Relaxed structures: amorphous Sn38In32Si30 oxide

A learned potential made each cell by melting and quenching, and DFT then relaxed it at 0 K.

A cell of the glass, with its volume free (In12O66Si11Sn13), relaxed in r2SCAN+rVV10:
102
Lattice="11.2161 0 0 0 11.2161 0 0 0 11.2161" pbc="T T T"
O 0.833 4.41 0.132
O 5.298 6.574 0.18
O 1.067 0.767 0.337
O 6.866 2.009 0.441
O 5.212 9.397 0.402
O 9.487 1.076 0.498
O 9.527 9.724 0.483
Si 2.391 4.658 0.723
Si 4.896 10.915 0.928
O 2.257 6.285 0.995
In 8.905 7.91 0.993
O 6.858 4.512 1.091
In 3.737 7.883 1.172
Si 6.145 5.881 1.419
O 10.804 7.119 1.598
O 1.957 8.89 1.699
Si 6.334 1.837 1.948
O 10.828 2.831 1.928
O 7.295 6.923 1.93
Sn 1.522 10.828 1.935
O 3.587 10.977 1.924
O 6.071 0.2 1.967
O 2.58 3.932 2.166
O 4.848 2.393 2.491
O 5.027 5.634 2.591
In 9.281 1.845 2.794
O 4.976 8.291 2.83
O 8.859 8.714 3.034
O 7.362 2.341 3.07
O 1.646 1.091 3.238
In 0.909 7.778 3.159
O 0.012 9.883 3.17
Sn 4.215 4.051 3.39
In 0.924 3.052 3.527
O 8.897 0.047 3.749
O 0.461 5.072 3.685
In 6.977 8.045 3.672
Si 9.72 9.857 3.799
In 3.695 0.927 3.912
O 2.575 7.63 4.441
O 10.204 2.725 4.546
O 2.839 3.019 4.608
Sn 4.226 8.872 4.566
O 6.208 9.604 4.801
O 3.145 10.431 4.827
O 11.091 7.221 4.973
O 5.424 1.243 5.076
In 7.246 0.077 5.207
Si 0.247 5.625 5.158
O 4.91 4.329 5.271
O 7.867 7.05 5.291
O 9.648 9.51 5.402
O 4.888 7.36 5.777
O 7.804 1.966 5.882
O 1.645 5.418 5.974
Sn 9.128 3.47 6.059
O 10.137 5.249 6.08
Sn 5.999 2.794 6.215
Sn 9.535 7.561 6.297
Sn 2.93 3.822 6.518
In 2.949 6.976 6.53
O 7.299 4.356 6.605
In 6.49 6.361 6.743
O 1.204 3.003 6.907
O 8.043 10.696 7.251
O 4.357 2.676 7.365
O 0.482 0.543 7.519
In 10.127 10.393 7.474
O 9.899 2.588 7.629
O 3.522 5.277 7.733
O 10.549 8.434 7.713
Si 0.215 2.155 7.811
O 2.522 8.494 7.758
O 8.339 6.898 7.888
O 6.267 1.112 8.216
O 5.513 6.857 8.534
Si 7.043 10.926 8.534
O 5.91 9.782 8.631
O 2.915 0.949 8.787
Sn 4.64 1.71 9.24
Si 2.21 8.268 9.305
O 0.577 2.242 9.435
In 4.651 5.256 9.539
Si 8.309 6.649 9.502
Sn 1.287 0.212 9.581
O 5.697 3.404 9.58
O 1.264 6.955 9.552
O 10.412 11.029 9.56
O 7.41 5.33 9.668
Sn 5.624 8.325 9.907
O 7.879 10.992 9.927
O 1.575 9.562 10.033
O 3.6 7.951 10.151
O 7.58 7.911 10.308
O 9.671 6.614 10.425
O 9.388 3.619 10.485
Sn 7.445 3.599 10.654
O 3.453 4.227 10.845
Si 9.288 10.972 10.76
O 4.651 0.663 10.904
Sn 0.326 6.396 11.145
Sn 10.852 2.539 11.205

A cell of the glass, with its volume free (In10O63Si10Sn14), relaxed in r2SCAN+rVV10:
97
Lattice="10.7765 0 0 0 10.7765 0 0 0 10.7765" pbc="T T T"
O 8.085 2.567 0.043
O 8.624 10.676 0.386
O 1.317 6.435 0.544
Sn 5.019 0.199 0.554
O 10.347 8.691 0.591
Sn 8.625 4.514 0.711
Sn 2.996 5.267 0.874
O 8.999 6.563 0.94
Si 7.897 1.246 1.042
In 7.969 8.449 0.992
O 3.36 0.975 1.276
In 0.886 2.741 1.314
O 5.059 9.231 1.504
O 6.406 1.049 1.618
Si 6.14 5.2 1.55
O 4.68 4.59 1.673
O 0.801 0.597 1.822
O 10.047 3.849 1.961
O 6.296 6.769 2.015
O 3.267 7.083 1.95
In 1.107 7.883 2.077
Si 2.33 0.224 2.259
O 7.327 4.309 2.251
O 8.784 1.397 2.392
O 2.084 4.241 2.457
Si 4.092 8.388 2.464
O 2.657 9.395 2.508
O 7.808 8.968 2.947
O 0.685 6.226 3.476
O 10.652 8.829 3.493
In 9.27 10.431 3.552
In 9.159 3.062 3.693
O 2.525 0.873 3.756
Si 1.476 4.819 3.865
Sn 6.845 7.354 3.87
O 4.786 8.154 3.913
O 8.549 6.394 4.274
O 10.251 1.331 4.408
O 0.539 3.588 4.441
O 5.156 0.718 4.56
Sn 10.244 7.302 4.773
O 7.57 2.926 4.931
Si 3.634 0.49 4.955
O 5.812 5.908 4.983
O 2.502 5.148 5.068
O 8.217 10.706 5.347
Sn 0.99 1.822 5.51
O 3.129 9.788 5.488
O 6.749 8.29 5.677
Sn 6.738 1.211 5.807
O 1.278 7.898 5.855
O 2.976 1.606 5.998
In 4.682 7.385 6.033
In 6.72 4.5 6.143
O 10.509 5.747 6.068
O 0.619 10.5 6.089
O 9.37 8.499 6.154
Si 1.78 9.365 6.361
Sn 1.68 5.907 6.746
O 5.813 2.708 6.807
Si 7.911 8.106 6.797
O 5.389 0.143 7.143
Sn 9.424 10.627 7.069
O 0.305 2.186 7.306
O 3.281 6.726 7.349
O 8.051 1.257 7.51
O 7.874 6.652 7.546
O 8.154 4.031 7.668
In 4.221 1.792 7.779
O 7.871 9.366 7.839
O 5.493 5.141 7.892
Sn 9.579 5.372 7.857
O 5.396 8.05 7.91
O 2.298 9.396 7.894
O 3.136 3.698 8.028
O 0.785 4.712 8.129
O 10.456 7.137 8.446
Sn 6.05 9.752 8.649
O 10.42 10.226 8.673
Si 4.394 4.394 8.842
O 2.565 1.111 8.875
In 7.16 2.541 8.873
Sn 1.333 2.888 8.893
In 6.131 6.627 9.236
Si 2.604 10.264 9.215
O 5.135 3.03 9.431
O 4.159 9.998 9.687
O 6.312 0.607 9.794
O 9.74 4.891 9.886
O 4.04 5.579 9.923
O 6.754 8.41 10.142
O 0.15 1.876 10.277
Sn 10.451 6.863 10.349
O 1.718 9.917 10.499
Sn 10.605 10.627 10.568
O 2.079 3.679 10.656
O 6.748 5.215 10.735

A cell of the glass, with its volume free (In12O66Si11Sn13), relaxed in r2SCAN+rVV10:
102
Lattice="10.9569 0 0 0 10.9569 0 0 0 10.9569" pbc="T T T"
O 10.728 7.037 0.016
O 4.028 9.573 0.086
Sn 5.781 1.607 0.2
Si 2.46 1.78 0.2
Sn 9.061 3.082 0.263
O 1.513 0.583 0.638
O 5.533 3.521 0.576
Sn 9.258 8.368 0.595
O 9.875 10.264 0.591
O 7.842 6.905 0.712
O 7.838 1.438 0.816
O 5.294 6.241 1.194
O 2.25 8.047 1.298
O 8.053 4.35 1.418
O 10.565 2.635 1.491
O 2.616 2.884 1.465
In 3.971 4.574 1.493
Si 3.397 9.143 1.528
O 7.613 9.36 1.671
O 5.675 0.466 1.886
O 1.942 5.445 1.872
Sn 6.36 7.759 1.866
In 10.923 0.566 1.976
O 4.755 8.791 2.423
O 9.715 7.587 2.49
Sn 7.543 0.218 2.584
Sn 1.043 3.524 2.592
O 2.867 10.272 2.602
In 8.719 5.662 2.857
O 0.192 9.71 2.934
O 10.709 5.034 3.21
O 9.074 1.039 3.408
O 0.955 1.729 3.568
O 4.106 1.812 3.637
O 4.768 4.472 3.551
O 7.145 7.07 3.575
Si 10.178 8.643 3.643
Sn 4.588 10.851 3.567
Sn 1.3 6.144 3.927
O 6.601 2.399 4.05
O 3.033 7.085 4.145
Si 5.079 2.951 4.221
O 6.488 10.345 4.204
O 2.028 4.258 4.342
O 8.978 9.199 4.531
In 1.756 9.641 4.483
O 0.358 7.859 4.56
O 8.408 4.684 4.737
In 8.397 2.448 5.015
Sn 4.573 6.077 4.953
Sn 7.22 8.567 5.148
Si 0.576 1.458 5.169
O 3.647 10.167 5.192
O 5.341 7.939 5.282
O 0.39 10.849 5.344
O 10.303 2.438 5.575
O 4.652 3.213 5.744
O 6.088 5.316 5.894
Si 7.674 5.389 6.006
O 0.866 5.83 5.996
O 1.791 2.037 6.109
O 8.101 6.965 6.284
Sn 1.515 3.975 6.379
In 3.871 8.613 6.615
O 3.691 6.487 6.791
O 1.785 8.996 6.811
O 7.09 9.384 7.04
O 7.415 1.926 7.211
Si 4.375 2.864 7.284
O 8.018 4.448 7.289
In 0.298 7.2 7.344
O 4.373 1.295 7.542
O 3.143 3.904 7.646
In 6.032 0.132 7.71
O 0.135 3.799 7.782
O 0.344 0.404 7.932
Si 1.013 9.905 8.027
Si 7.209 3.301 8.105
O 5.57 3.599 8.19
O 10.745 8.885 8.322
In 7.654 7.656 8.351
O 4.634 9.451 8.382
O 9.455 6.483 8.608
In 4.203 5.697 8.651
Sn 0.39 2.157 8.754
O 1.019 6.053 9.127
O 6.202 6.314 9.124
O 2.156 10.03 9.188
O 3.157 7.624 9.494
Si 3.506 9.222 9.549
O 6.593 0.536 9.656
O 7.598 3.463 9.696
Si 10.442 5.908 9.743
O 9.703 1.754 9.791
O 8.275 8.949 9.833
O 1.823 2.636 9.932
In 8.588 0.034 10.066
O 10.189 4.503 10.409
O 3.351 5.193 10.488
O 3.925 1.316 10.671
In 6.707 5.195 10.877
Sn 1.988 6.592 10.926

A cell of the glass, with its volume free (In12O66Si10Sn14), relaxed in r2SCAN+rVV10:
102
Lattice="10.9894 0 0 0 10.9894 0 0 0 10.9894" pbc="T T T"
O 8.667 9.753 0.025
Sn 8.28 7.787 0.227
O 2.959 8.125 0.339
O 5.96 1.938 0.438
In 3.075 10.275 0.386
O 6.345 8.496 0.528
O 8.647 2.185 0.609
O 3.978 3.683 0.624
In 1.094 7.323 0.758
O 10.692 0.547 1.005
O 0.822 9.369 1.092
O 0.896 3.418 1.202
Si 4.662 2.409 1.348
O 8.372 6.096 1.273
In 8.624 0.304 1.551
O 3.518 1.268 1.601
O 2.539 5.727 1.971
O 4.852 7.119 2.025
O 10.862 6.499 2.346
O 4.065 9.863 2.272
Sn 5.916 9.003 2.511
Si 0.415 10.119 2.487
O 6.802 10.838 2.453
Sn 0.753 4.783 2.62
O 1.369 0.341 2.923
O 5.245 2.679 2.864
Si 3.693 6.393 2.921
O 7.792 8.138 2.869
O 9.824 10.197 2.861
Sn 8.856 6.282 3.179
O 8.621 1.888 3.395
O 9.831 4.318 3.412
Sn 3.212 0.406 3.462
O 0.835 8.853 3.5
O 3.001 7.421 3.947
In 6.684 1.326 4.014
O 4.573 5.487 3.966
Si 9.608 2.859 4.209
O 1.771 4.396 4.231
In 8.838 9.237 4.335
O 0.121 2.306 4.459
O 7.381 5.634 4.47
O 5.631 8.708 4.526
In 4.337 3.525 4.614
Si 1.914 8.431 4.582
O 4.812 0.5 4.69
O 2.724 2.126 4.74
O 9.612 7.306 4.792
O 2.789 9.804 4.905
Si 1.398 3.061 5.149
O 7.556 10.678 5.109
O 6.195 2.907 5.433
In 5.633 6.792 5.354
O 9.038 3.172 5.703
O 10.511 9.824 5.69
O 1.288 7.613 5.854
Sn 4.576 9.923 5.918
Sn 7.456 4.342 6.021
O 3.769 4.507 6.425
O 1.132 3.685 6.608
Sn 10.361 7.9 6.626
O 4.572 8.062 6.753
O 8.315 8.446 6.822
O 6.329 5.737 6.977
Sn 7.758 10.293 7.017
Si 10.713 10.73 7.046
O 9.266 0.615 7.087
O 0.975 0.727 7.126
In 1.796 5.663 7.212
O 5.908 10.799 7.377
O 3.616 2.006 7.621
O 10.739 6.239 7.642
O 3.25 9.998 7.553
Si 3.9 3.632 7.787
O 8.155 4.207 7.895
Si 3.636 8.436 8.106
O 10.62 9.455 8.104
In 9.283 2.471 8.195
O 2.545 7.29 8.286
O 5.402 3.526 8.425
Sn 2.324 0.743 8.627
In 5.449 1.349 8.798
O 2.842 4.401 8.753
Sn 6.659 5.192 8.997
O 7.423 1.728 9.302
O 4.636 8.714 9.34
O 10.239 1.003 9.383
O 8.036 6.639 9.513
In 10.071 5.765 9.583
O 10.18 3.705 9.674
O 1.649 10.334 9.845
O 3.954 0.579 9.898
O 5.028 5.843 9.889
O 1.65 2.232 9.987
In 10.63 9.983 10.257
O 1.108 5.611 10.522
O 7.229 4.134 10.569
O 10.283 7.662 10.562
Si 7.325 2.573 10.748
Sn 2.294 4.025 10.662
Sn 10.756 2.191 10.919
Sn 4.737 7.447 10.882

A cell of the glass, with its volume free (In10O63Si11Sn13), relaxed in r2SCAN+rVV10:
97
Lattice="10.776 0 0 0 10.776 0 0 0 10.776" pbc="T T T"
O 9.27 9.574 0.097
O 4.256 9.989 0.066
O 1.155 3.675 0.279
O 6.709 10.004 0.319
O 3.234 2.139 0.389
Si 2.767 3.772 0.395
In 0.262 7.556 0.732
O 7.639 2.201 0.935
In 5.122 1.341 1.048
O 6.428 5.404 0.956
Si 8.001 9.373 1.088
O 7.87 7.795 1.305
O 2.425 7.57 1.543
O 10.647 1.012 1.61
O 3.201 4.743 1.572
Sn 3.618 9.105 1.775
O 9.16 3.934 2.071
Sn 7.109 3.959 2.175
O 0.516 5.844 2.248
O 2.439 10.553 2.229
Sn 8.901 1.55 2.429
O 5.299 3.077 2.359
In 6.301 6.975 2.426
O 10.698 8.717 2.468
O 8.098 10.324 2.456
O 5.387 8.837 2.633
O 5.534 0.55 2.899
Sn 2.454 6.016 2.895
Si 10.29 4.733 2.971
Sn 0.673 10.51 3.127
O 0.425 3.467 3.425
O 4.285 6.687 3.476
O 6.532 5.25 3.581
O 7.595 2.49 3.684
O 7.596 7.937 4.017
Sn 6.544 9.906 4.041
O 9.879 0.896 4.052
O 9.569 5.624 4.114
Sn 5.59 2.194 4.195
In 10.16 7.559 4.207
O 2.906 4.598 4.341
Sn 1.883 2.83 4.539
O 1.569 0.791 4.643
O 1.578 7.109 4.602
O 3.68 2.065 4.724
Sn 4.826 5.377 4.868
O 10.544 9.452 4.968
O 3.28 9.066 5.094
O 5.663 0.524 5.351
Si 9.604 10.724 5.389
O 8.013 10.483 5.455
O 5.636 3.703 5.638
Si 7.165 7.618 5.588
In 3.414 0.213 5.743
Si 2.576 7.775 5.75
O 6.122 8.825 5.823
O 6.441 6.218 5.958
O 0.855 3.058 6.266
O 3.618 6.542 6.305
O 8.683 7.596 6.255
O 10.085 0.676 6.714
In 9.582 2.534 7.096
In 7.022 4.472 7.101
O 1.767 8.289 7.088
O 3.196 3.863 7.21
O 9.119 4.555 7.201
In 6.456 0.171 7.3
O 4.313 0.743 7.534
O 7.362 2.344 7.533
Si 1.667 3.414 7.635
Si 9.127 7.682 7.828
O 10.573 6.935 8.021
Sn 3.626 5.543 8.224
O 9.286 9.214 8.199
O 0.931 4.623 8.361
O 5.584 5.458 8.413
Si 1.241 7.695 8.517
O 1.832 2.109 8.577
O 7.99 6.904 8.633
O 5.91 9.466 8.597
In 3.9 2.136 8.948
O 8.16 0.468 9.11
Sn 9.877 4.908 9.144
O 2.439 6.765 9.095
O 9.73 2.821 9.325
O 0.075 0.26 9.4
Si 9.467 10.292 9.4
O 7.729 4.415 9.526
Sn 7.683 2.349 9.643
O 3.585 4.196 9.785
O 0.851 8.555 9.797
O 5.732 1.911 9.9
Sn 6.728 6.17 9.957
Si 5.594 9.272 10.131
In 0.657 1.807 10.476
O 5.491 7.667 10.488
O 9.826 6.1 10.654

A cell of the glass, with its volume free (In12O64Si10Sn13), relaxed in r2SCAN+rVV10:
99
Lattice="10.8731 0 0 0 10.8731 0 0 0 10.8731" pbc="T T T"
O 0.932 5.471 0.092
O 2.261 0.35 0.27
O 4.913 0.792 0.43
O 5.397 7.345 0.389
In 6.912 5.892 0.473
O 2.325 8.075 0.534
In 10.248 4.066 0.605
In 6.46 2.245 0.714
Sn 3.67 4.588 0.723
O 5.702 4.18 0.878
O 8.28 7.961 0.856
Si 7.52 9.361 0.976
O 8.827 5.384 1.072
O 8.644 10.533 1.173
O 8.447 2.298 1.483
In 1.6 2.261 1.574
Si 9.016 0.939 2.096
O 0.699 9.465 2.066
O 10.646 0.965 2.279
O 6.519 9.421 2.311
O 3.246 6.307 2.374
In 9.186 6.937 2.423
In 5.164 7.627 2.437
In 4.249 0.149 2.462
O 0.199 3.613 2.484
O 3.126 3.738 2.455
O 5.807 1.596 2.649
O 6.892 6.303 2.616
Sn 1.945 7.888 2.587
O 3.679 9.043 2.793
O 2.175 0.731 2.981
O 0.384 6.593 2.958
Si 0.766 10.794 3.046
O 8.555 0.52 3.594
Sn 0.093 4.762 4.09
Sn 3.442 5.132 4.058
O 9.029 5.486 4.093
O 8.807 8.198 4.146
Sn 6.876 5.121 4.208
O 4.981 6.639 4.305
In 7.398 9.712 4.274
O 5.106 4.082 4.35
Sn 5.697 2.168 4.545
O 0.161 10.534 4.538
O 4.559 0.504 4.648
O 7.452 3.198 4.586
O 1.726 8.492 4.661
O 1.857 4.217 4.9
In 8.787 1.699 5.297
O 10.261 3.136 5.374
O 7.093 0.601 5.604
Si 0.698 9.349 5.559
O 7.225 6.296 5.748
Sn 9.205 6.954 5.741
O 5.989 9.086 5.654
O 2.988 6.275 5.801
O 0.022 5.833 5.896
In 4.275 7.86 5.887
O 10.337 8.587 6.343
Sn 5.34 10.866 6.493
O 5.189 2.131 6.581
O 3.693 9.703 6.745
O 1.214 10.138 6.887
Si 10.169 3.371 6.999
Sn 1.861 5.115 6.966
O 8.888 4.386 7.307
O 5.879 4.521 7.309
O 3.312 3.849 7.359
O 9.649 1.863 7.48
Sn 6.56 6.342 7.649
O 8.382 7.401 7.587
Si 4.801 3.367 7.663
O 0.615 3.773 7.766
Si 2.552 10.214 7.773
O 4.986 7.467 7.944
O 2.81 0.854 8.225
O 8.206 10.268 8.218
In 9.677 8.866 8.432
O 1.665 6.463 8.482
O 5.603 10.826 8.464
Si 8.823 4.824 8.884
O 4.963 2.694 9.146
O 10.026 5.839 9.118
O 2.566 9.221 9.071
Si 7.02 10.686 9.221
O 7.418 5.557 9.297
Sn 9.622 1.477 9.517
O 10.581 10.523 9.574
Si 0.573 6.386 9.695
O 8.954 3.486 9.758
In 3.799 7.514 9.821
O 7.606 1.217 9.895
Sn 3.613 1.41 9.933
O 3.831 5.498 9.925
O 0.08 7.989 9.921
O 6.782 9.641 10.443
Sn 1.224 9.597 10.668
O 0.072 2.21 10.792
O 2.755 2.958 10.854
